Relaxed crystal structures

BiB3O6 (Pca21), relaxed in HSE06:
{"group": "Pca2_1", "cell": {"a": 18.451, "b": 4.459, "c": 4.283}, "sites": [["Bi", "4a", 0.1629, 0.6513, 0.5], ["B", "4a", 0.0721, 0.1719, -0.0608], ["B", "4a", 0.9984, 0.6747, 0.9106], ["B", "4a", 0.2129, 0.1321, -0.0361], ["O", "4a", 0.146, 0.2549, 0.8313], ["O", "4a", 0.06, 0.8623, 0.8647], ["O", "4a", 0.0677, 0.2387, 0.2676], ["O", "4a", 0.0186, 0.3735, 0.7641], ["O", "4a", 0.2247, 0.2457, 0.2813], ["O", "4a", 0.2118, 0.8082, -0.0431]]}

BiAsO4 (I41/amd), relaxed in HSE06:
{"group": "I4_1/amd", "origin": 2, "cell": {"a": 7.285, "c": 6.435}, "sites": [["Bi", "4a", 0, 0.75, 0.125], ["As", "4b", 0, 0.25, 0.375], ["O", "16h", 0, 0.4271, 0.2057]]}

BiAlO3 (R-3), relaxed in HSE06:
{"group": "R-3", "cell": {"a": 4.963, "c": 23.309}, "sites": [["Bi", "6c", 0, 0, 0.0875], ["Al", "6c", 0, 0, 0.3333], ["O", "18f", 0.3631, 0, 0.0446]]}
